Relaxed structures: W3Al8

Films of W3Al8 with (100) faces were cut to different thicknesses. Each has the bulk's composition, and bare surfaces. Indices refer to the conventional cell of the ordered crystal (C2/m). On the tetragonal axes of the simpler crystal in which Al and W aren't told apart, (100) is of the type {320}. The in-plane lattice was held at the bulk's, and all atoms relaxed.

W3Al8 (C2/m), relaxed in r2SCAN (our DFT code):
{"group": "C2/m", "cell": {"a": 9.111, "b": 3.658, "c": 10.021, "beta": 101.0}, "sites": [["Al", "4i", 0.039, 0.5, 0.8198], ["Al", "4i", 0.133, 0.5, 0.4571], ["Al", "4i", 0.1858, 0, 0.2765], ["Al", "4i", 0.2278, 0.5, 0.09], ["W", "2a", 0, 0, 0], ["W", "4i", 0.0948, 0, 0.6575]]}

W3Al8 (C2/m), relaxed in PBEsol (GPAW):
{"group": "C2/m", "cell": {"a": 9.117, "b": 3.659, "c": 10.017, "beta": 100.96}, "sites": [["Al", "4i", 0.0395, 0.5, 0.8201], ["Al", "4i", 0.133, 0.5, 0.4571], ["Al", "4i", 0.1857, 0, 0.2764], ["Al", "4i", 0.2278, 0.5, 0.09], ["W", "2a", 0, 0, 0], ["W", "4i", 0.0945, 0, 0.6569]]}

W3Al8 (C2/m), relaxed in LDA (our DFT code):
{"group": "C2/m", "cell": {"a": 9.043, "b": 3.623, "c": 9.931, "beta": 100.9}, "sites": [["Al", "4i", 0.0394, 0.5, 0.8202], ["Al", "4i", 0.1327, 0.5, 0.4573], ["Al", "4i", 0.1859, 0, 0.2765], ["Al", "4i", 0.2278, 0.5, 0.09], ["W", "2a", 0, 0, 0], ["W", "4i", 0.0946, 0, 0.6572]]}

W3Al8 (C2/m), relaxed in r2SCAN+SOC (our DFT code):
{"group": "C2/m", "cell": {"a": 9.105, "b": 3.66, "c": 10.02, "beta": 101.03}, "sites": [["Al", "4i", 0.039, 0.5, 0.8197], ["Al", "4i", 0.133, 0.5, 0.457], ["Al", "4i", 0.1857, 0, 0.2764], ["Al", "4i", 0.2278, 0.5, 0.0899], ["W", "2a", 0, 0, 0], ["W", "4i", 0.0949, 0, 0.6573]]}

The (100) surface of W3Al8 (C2/m), 4.5 Å film, relaxed in r2SCAN (our DFT code):
11
Lattice="3.6574 0 0 0 10.0216 0 0 0 17.0737" pbc="T T F"
Al 0 8.725 6.679
Al 0 4.879 7.034
Al 1.829 6.831 7.06
W 1.829 3.124 7.902
Al 0 1.082 7.958
W 1.829 9.155 8.537
Al 0 7.207 9.116
W 1.829 5.165 9.171
Al 1.829 1.458 10.014
Al 0 3.41 10.04
Al 0 9.586 10.394

The (100) surface of W3Al8 (C2/m), 4.5 Å film, relaxed in PBEsol (GPAW):
11
Lattice="3.6591 0 0 0 10.0169 0 0 0 17.0737" pbc="T T F"
Al 0 8.722 6.675
Al 0 4.849 7.018
Al 1.83 6.823 7.047
Al 0 1.078 7.936
W 1.83 3.114 7.918
W 1.83 9.151 8.537
Al 0 7.207 9.138
W 1.83 5.172 9.156
Al 1.83 1.462 10.027
Al 0 3.437 10.056
Al 0 9.58 10.399

The (100) surface of W3Al8 (C2/m), 4.5 Å film, relaxed in LDA (our DFT code):
11
Lattice="3.6231 0 0 0 9.9309 0 0 0 17.0737" pbc="T T F"
Al 0 8.646 6.692
Al 0 4.798 7.022
Al 1.812 6.763 7.06
Al 0 1.067 7.932
W 1.812 3.083 7.926
W 1.812 9.073 8.537
W 1.812 5.132 9.148
Al 0 7.147 9.142
Al 1.812 1.451 10.014
Al 0 3.417 10.052
Al 0 9.499 10.382

The (100) surface of W3Al8 (C2/m), 8.9 Å film, relaxed in r2SCAN (our DFT code):
22
Lattice="3.6574 0 0 0 10.0216 0 0 0 21.5446" pbc="T T F"
Al 0 8.759 6.54
Al 1.829 6.876 6.945
Al 0 4.804 7.438
Al 0 1.05 7.852
W 1.829 2.9 7.881
W 1.829 9.182 8.542
Al 0 7.309 8.945
W 1.829 5.508 9.357
Al 0 3.444 9.757
Al 1.829 1.555 10.149
Al 0 9.676 10.539
Al 1.829 7.769 11.005
Al 0 5.868 11.395
Al 1.829 3.979 11.788
W 0 1.915 12.188
Al 1.829 0.114 12.6
W 0 8.262 13.002
W 0 4.523 13.664
Al 1.829 6.373 13.693
Al 1.829 2.619 14.106
Al 0 0.547 14.599
Al 1.829 8.685 15.005

The (100) surface of W3Al8 (C2/m), 8.9 Å film, relaxed in PBEsol (GPAW):
22
Lattice="3.6591 0 0 0 10.0169 0 0 0 21.5446" pbc="T T F"
Al 0 8.772 6.548
Al 1.83 6.874 6.911
Al 0 4.809 7.402
Al 0 1.07 7.847
W 1.83 2.931 7.912
W 1.83 9.191 8.541
Al 0 7.306 8.93
W 1.83 5.484 9.333
Al 0 3.446 9.771
Al 1.83 1.55 10.163
Al 0 9.671 10.545
Al 1.83 7.765 11
Al 0 5.869 11.382
Al 1.83 3.973 11.774
W 0 1.936 12.211
Al 1.83 0.113 12.615
W 0 8.245 13.003
W 0 4.489 13.633
Al 1.83 6.349 13.698
Al 1.83 2.611 14.143
Al 0 0.546 14.633
Al 1.83 8.664 14.997

The (100) surface of W3Al8 (C2/m), 8.9 Å film, relaxed in LDA (our DFT code):
22
Lattice="3.6231 0 0 0 9.9309 0 0 0 21.5446" pbc="T T F"
Al 0 8.689 6.583
Al 1.812 6.81 6.948
Al 0 4.756 7.44
Al 0 1.054 7.855
W 1.812 2.892 7.936
W 1.812 9.11 8.561
Al 0 7.247 8.947
W 1.812 5.447 9.346
Al 0 3.417 9.777
Al 1.812 1.535 10.17
Al 0 9.588 10.545
Al 1.812 7.699 11
Al 0 5.821 11.374
Al 1.812 3.939 11.768
W 0 1.909 12.198
Al 1.812 0.109 12.598
W 0 8.176 12.984
W 0 4.464 13.608
Al 1.812 6.302 13.69
Al 1.812 2.6 14.105
Al 0 0.546 14.597
Al 1.812 8.598 14.961

The (100) surface of W3Al8 (C2/m), 13.4 Å film, relaxed in r2SCAN (our DFT code):
33
Lattice="3.6574 0 0 0 10.0216 0 0 0 26.0155" pbc="T T F"
Al 0 8.737 6.518
Al 1.829 6.858 6.932
Al 0 4.781 7.472
Al 0 1.047 7.824
W 1.829 2.891 7.893
W 1.829 9.181 8.511
Al 0 7.31 8.927
W 1.829 5.513 9.374
Al 0 3.437 9.804
Al 1.829 1.558 10.146
Al 0 9.689 10.519
Al 1.829 7.797 10.967
Al 0 5.857 11.358
Al 1.829 3.945 11.852
W 0 1.864 12.154
Al 1.829 0.138 12.637
W 0 8.289 13.008
Al 1.829 6.419 13.378
W 0 4.693 13.862
Al 1.829 2.612 14.164
Al 0 0.7 14.657
Al 1.829 8.782 15.049
Al 0 6.89 15.497
Al 1.829 4.999 15.869
Al 0 3.12 16.211
W 1.829 1.044 16.642
Al 0 9.269 17.089
W 1.829 7.397 17.504
W 1.829 3.666 18.123
Al 0 5.51 18.191
Al 0 1.776 18.543
Al 1.829 9.721 19.083
Al 0 7.842 19.497

The (100) surface of W3Al8 (C2/m), 13.4 Å film, relaxed in PBEsol (GPAW):
33
Lattice="3.6591 0 0 0 10.0169 0 0 0 26.0155" pbc="T T F"
Al 0 8.745 6.528
Al 1.83 6.851 6.897
Al 0 4.785 7.441
Al 0 1.069 7.821
W 1.83 2.922 7.923
W 1.83 9.191 8.503
Al 0 7.305 8.915
W 1.83 5.485 9.354
Al 0 3.438 9.823
Al 1.83 1.548 10.15
Al 0 9.683 10.514
Al 1.83 7.792 10.958
Al 0 5.855 11.348
Al 1.83 3.945 11.856
W 0 1.868 12.158
Al 1.83 0.134 12.638
W 0 8.285 13.008
Al 1.83 6.42 13.377
W 0 4.685 13.857
Al 1.83 2.609 14.159
Al 0 0.698 14.668
Al 1.83 8.779 15.058
Al 0 6.887 15.501
Al 1.83 5.006 15.865
Al 0 3.116 16.192
W 1.83 1.069 16.661
Al 0 9.266 17.101
W 1.83 7.379 17.512
W 1.83 3.632 18.092
Al 0 5.485 18.194
Al 0 1.769 18.574
Al 1.83 9.72 19.119
Al 0 7.825 19.488

The (100) surface of W3Al8 (C2/m), 13.4 Å film, relaxed in LDA (our DFT code):
33
Lattice="3.6231 0 0 0 9.9309 0 0 0 26.0155" pbc="T T F"
Al 0 8.657 6.58
Al 1.812 6.783 6.951
Al 0 4.728 7.494
Al 0 1.049 7.844
W 1.812 2.879 7.962
W 1.812 9.104 8.541
Al 0 7.242 8.95
W 1.812 5.447 9.385
Al 0 3.406 9.846
Al 1.812 1.531 10.171
Al 0 9.597 10.533
Al 1.812 7.723 10.976
Al 0 5.803 11.362
Al 1.812 3.908 11.867
W 0 1.848 12.163
Al 1.812 0.131 12.641
W 0 8.214 13.008
Al 1.812 6.366 13.375
W 0 4.649 13.853
Al 1.812 2.59 14.149
Al 0 0.695 14.654
Al 1.812 8.705 15.039
Al 0 6.832 15.482
Al 1.812 4.967 15.844
Al 0 3.091 16.169
W 1.812 1.051 16.63
Al 0 9.187 17.066
W 1.812 7.325 17.475
W 1.812 3.618 18.054
Al 0 5.449 18.172
Al 0 1.77 18.521
Al 1.812 9.646 19.064
Al 0 7.771 19.436

The (100) surface of W3Al8 (C2/m), 13.4 Å film, relaxed in r2SCAN+SOC (our DFT code):
33
Lattice="3.6597 0 0 0 10.0196 0 0 0 26.0155" pbc="T T F"
Al 0 8.735 6.525
Al 1.83 6.859 6.932
Al 0 4.791 7.469
Al 0 1.053 7.825
W 1.83 2.902 7.897
W 1.83 9.188 8.513
Al 0 7.308 8.924
W 1.83 5.504 9.377
Al 0 3.44 9.81
Al 1.83 1.558 10.149
Al 0 9.69 10.519
Al 1.83 7.798 10.966
Al 0 5.859 11.359
Al 1.83 3.946 11.852
W 0 1.867 12.154
Al 1.83 0.139 12.638
W 0 8.288 13.008
Al 1.83 6.417 13.377
W 0 4.688 13.861
Al 1.83 2.609 14.163
Al 0 0.697 14.657
Al 1.83 8.778 15.049
Al 0 6.886 15.497
Al 1.83 4.998 15.866
Al 0 3.116 16.205
W 1.83 1.051 16.639
Al 0 9.267 17.091
W 1.83 7.387 17.503
W 1.83 3.653 18.118
Al 0 5.503 18.191
Al 0 1.765 18.546
Al 1.83 9.716 19.083
Al 0 7.84 19.49
